Relaxed crystal structures

CsMgPtF5 (Imma), relaxed in r2SCAN:
{"group": "Imma", "cell": {"a": 6.65, "b": 7.477, "c": 10.538}, "sites": [["Mg", "4a", 0, 0, 0], ["Pt", "4c", 0.25, 0.25, 0.25], ["Cs", "4e", 0, 0.25, 0.6189], ["F", "4e", 0, 0.25, 0.9373], ["F", "16j", 0.2217, 0.0594, 0.1202]]}

CsMgIrF6 (Imma), relaxed in r2SCAN:
{"group": "Imma", "cell": {"a": 7.244, "b": 7.385, "c": 10.475}, "sites": [["Mg", "4a", 0, 0, 0], ["Ir", "4c", 0.25, 0.25, 0.25], ["Cs", "4e", 0, 0.25, 0.6467], ["F", "4e", 0, 0.25, 0.9462], ["F", "4e", 0, 0.25, 0.3357], ["F", "16j", 0.1967, 0.0456, 0.1296]]}

CsZnIrF6 (Imma), relaxed in r2SCAN:
{"group": "Imma", "cell": {"a": 7.281, "b": 7.431, "c": 10.596}, "sites": [["Zn", "4a", 0, 0, 0], ["Ir", "4c", 0.25, 0.25, 0.25], ["Cs", "4e", 0, 0.25, 0.6428], ["F", "4e", 0, 0.25, 0.9403], ["F", "4e", 0, 0.25, 0.3327], ["F", "16j", 0.2022, 0.0471, 0.1296]]}

CsBeIrF6 (P21/m), relaxed in r2SCAN:
{"group": "P2_1/m", "cell": {"a": 9.174, "b": 6.207, "c": 5.253, "beta": 87.4}, "sites": [["Ir", "2a", 0, 0, 0], ["Cs", "2e", 0.3568, 0.25, 0.4568], ["Be", "2e", 0.685, 0.25, 0.0413], ["F", "2e", 0.5492, 0.25, 0.8991], ["F", "2e", 0.6728, 0.25, 0.3254], ["F", "4f", 0.2133, 0.5438, 1.0527], ["F", "2e", 1.0502, 0.25, 0.7668], ["F", "2e", 0.0094, 0.25, 0.2439]]}

CsBi2F7 (C2/c), relaxed in r2SCAN:
{"group": "C2/c", "cell": {"a": 20.187, "b": 6.299, "c": 5.504, "beta": 87.99}, "sites": [["Cs", "4c", 0.25, 0.25, 0], ["Bi", "8f", 0.0779, 0.2346, 0.53], ["F", "4e", 0, 0.9989, 0.25], ["F", "8f", 0.0614, 0.3886, 0.891], ["F", "8f", 0.1304, 0.0034, 0.7498], ["F", "8f", 0.1756, 0.3523, 0.5187]]}

CsHgIrF6 (Imma), relaxed in r2SCAN:
{"group": "Imma", "cell": {"a": 7.672, "b": 7.782, "c": 10.926}, "sites": [["Hg", "4a", 0, 0, 0], ["Ir", "4c", 0.25, 0.25, 0.25], ["Cs", "4e", 0, 0.25, 0.6083], ["F", "4e", 0, 0.25, 0.9011], ["F", "4e", 0, 0.25, 0.3067], ["F", "16j", 0.2396, 0.0635, 0.1239]]}
